Relaxed surfaces of RbHf2Zr2N5 (R-3m)

Miller indices refer to the conventional cell with roughly a = 3.3 Å, c = 44.0 Å. A slab's termination, or an adsorbate's site, needn't be the most stable one. Unless it was free, the lattice is the bulk crystal's, which may come from another functional.

A (0001) slab (4 Hf, 10 N, 2 Rb and 4 Zr atoms), relaxed in r2SCAN:
20
Lattice="3.2614 0 0 0 5.6489 0 0 0 30.5443" pbc="T T F"
Rb 0 0.079 8.061
N 0 1.856 10.298
N 1.631 4.731 10.251
Hf 0 3.751 11.136
Hf 1.631 0.951 11.218
N 1.631 2.833 12.635
N 0 5.639 12.66
Zr 0 1.888 13.991
Zr 1.631 4.703 13.977
N 1.631 0.941 15.272
N 0 3.766 15.272
Zr 1.631 2.829 16.567
Zr 0 5.644 16.553
N 0 1.893 17.885
N 1.631 4.698 17.909
Hf 1.631 0.932 19.327
Hf 0 3.781 19.408
N 0 0.027 20.246
N 1.631 2.801 20.294
Rb 0 1.804 22.483

A (1 0 -1 10) slab (10 Hf, 25 N, 5 Rb and 10 Zr atoms), relaxed in r2SCAN:
50
Lattice="3.2614 0 0 0 17.4097 0 0 0 26.3094" pbc="T T F"
Rb 1.631 6.687 7.713
N 0 9.29 7.989
Hf 1.631 10.473 8.29
N 0 12.338 8.39
N 0 15.399 8.435
Zr 1.631 13.834 8.535
N 0 1.206 8.573
Zr 1.631 16.994 8.696
Hf 1.631 2.816 8.78
N 0 4.16 8.772
N 1.631 10.667 10.365
Rb 0 8.18 10.616
Hf 0 11.964 10.659
N 1.631 13.689 10.67
Zr 0 15.382 10.789
Zr 0 1.073 10.917
N 1.631 2.787 10.873
Hf 0 4.554 10.877
N 1.631 16.937 10.856
N 1.631 5.823 11.143
N 0 12.222 12.758
Hf 1.631 13.529 13.038
N 0 15.212 13.133
Zr 1.631 16.863 13.077
N 0 1.068 13.155
Zr 1.631 2.682 13.232
N 0 4.333 13.177
Rb 1.631 9.773 13.155
Hf 1.631 6.016 13.271
N 0 7.323 13.551
N 1.631 13.722 15.167
Zr 0 1.062 15.392
Hf 0 14.991 15.432
N 1.631 16.758 15.436
N 1.631 2.608 15.453
Zr 0 4.163 15.52
N 1.631 5.856 15.639
Hf 0 7.581 15.65
Rb 0 11.365 15.694
N 1.631 8.878 15.944
N 0 15.385 17.537
Hf 1.631 16.729 17.53
Zr 1.631 2.551 17.613
N 0 0.929 17.737
Zr 1.631 5.711 17.774
N 0 4.146 17.874
N 0 7.207 17.919
Hf 1.631 9.072 18.02
N 0 10.255 18.32
Rb 1.631 12.858 18.596

A (10-17) slab (8 Hf, 20 N, 4 Rb and 8 Zr atoms), relaxed in r2SCAN with the first 15 atoms held:
40
Lattice="3.2614 0 0 -1.6307 16.059 0 0 0 26.3751" pbc="T T F"
N 1.631 0.787 11.268
Zr 0 2.429 11.562
N 1.631 3.973 11.9
Zr 0 5.516 12.238
N 1.631 7.158 12.531
Hf 0 8.83 12.811
N 1.631 15.067 13.101
Rb 0 12.582 13.188
N 1.631 10.096 13.274
Hf 1.631 0.274 13.564
N 0 1.946 13.844
Zr 1.631 3.589 14.137
N 0 5.132 14.475
Zr 1.631 6.675 14.813
N 0 8.317 15.107
Rb 0 11.664 5.955
N 1.631 13.164 7.674
Hf 0 14.194 8.382
N 1.631 15.897 8.804
Zr 1.631 1.3 9.171
N 0 2.862 9.258
Zr 1.631 4.344 9.776
N 0 5.97 9.995
Rb 1.631 11.252 10.063
Hf 1.631 7.535 10.435
N 0 13.904 10.444
N 0 8.824 10.674
Hf 1.631 15.13 10.993
Hf 1.631 10.085 15.402
N 1.631 0.303 15.696
Hf 0 1.58 15.925
N 0 11.271 15.887
N 1.631 3.141 16.397
Rb 1.631 13.953 16.527
Zr 0 4.754 16.598
N 1.631 6.235 17.087
Zr 0 7.857 17.205
N 1.631 9.221 17.551
Hf 0 11.055 18.015
N 1.631 12.051 18.506

A (10-17) slab (16 Hf, 40 N, 8 Rb and 16 Zr atoms), relaxed in r2SCAN:
80
Lattice="6.5228 0 0 -1.6307 16.059 0 0 0 26.2027" pbc="T T F"
N 1.63 4.304 8.127
Zr 0.059 5.62 8.431
Zr 3.201 5.621 8.432
Rb 3.261 12.646 8.52
N 1.63 7.208 8.626
Rb 0.002 12.609 8.572
N 4.892 7.218 8.67
Hf -0.01 8.74 9.106
Hf 3.271 8.743 9.105
N 1.632 15.085 9.208
N 4.892 15.085 9.21
N 1.63 10.072 9.324
N 4.892 10.083 9.31
Hf 1.631 0.15 9.641
Hf 4.893 0.158 9.653
N -0.017 1.983 9.991
N 3.278 1.983 9.99
Zr 1.631 3.43 10.034
Zr 4.892 3.408 10.222
N 0.004 5.065 10.515
N 3.257 5.065 10.515
Zr 1.631 6.661 10.918
Zr 4.892 6.668 10.904
N -0.005 8.356 11.163
N 3.266 8.357 11.162
Hf 1.631 10.082 11.437
Hf 4.892 10.092 11.442
N 1.631 0.123 11.725
N 4.893 0.122 11.735
Rb 1.632 13.698 11.707
Rb 4.891 13.704 11.709
N 0.001 11.286 11.903
N 3.26 11.285 11.905
Hf 0.007 1.366 12.18
Hf 3.255 1.365 12.179
N 1.63 3.093 12.475
N 4.892 3.097 12.457
Zr 0.015 4.715 12.747
Zr 3.246 4.715 12.746
N 1.63 6.303 13.124
N 4.892 6.278 13.078
Zr -0.015 7.867 13.456
Zr 3.277 7.867 13.456
N 1.631 9.485 13.746
N 4.892 9.489 13.727
Hf -0.007 11.216 14.023
Hf 3.267 11.216 14.023
N -0.001 1.295 14.3
N 3.263 1.296 14.298
N 1.63 12.459 14.467
N 4.892 12.459 14.478
Rb 0.001 14.937 14.494
Rb 3.26 14.943 14.495
Hf 1.631 2.49 14.761
Hf 4.892 2.499 14.766
N 0.005 4.225 15.04
N 3.257 4.225 15.041
Zr 1.631 5.914 15.299
Zr 4.892 5.92 15.285
N -0.004 7.516 15.688
N 3.266 7.516 15.688
Zr 1.631 9.173 15.981
Zr 4.892 9.152 16.169
N 0.017 10.599 16.212
N 3.245 10.599 16.212
Hf 1.63 12.423 16.55
Hf 4.891 12.431 16.561
N 1.63 2.499 16.893
N 4.893 2.51 16.878
N 0 13.556 16.993
N 3.26 13.555 16.994
Hf 0.01 3.842 17.097
Hf 3.251 3.839 17.098
N 1.631 5.364 17.533
N 4.893 5.374 17.576
Rb 4.89 16.032 17.631
Rb 1.631 15.995 17.682
Zr -0.059 6.961 17.771
Zr 3.322 6.961 17.771
N 4.893 8.277 18.076
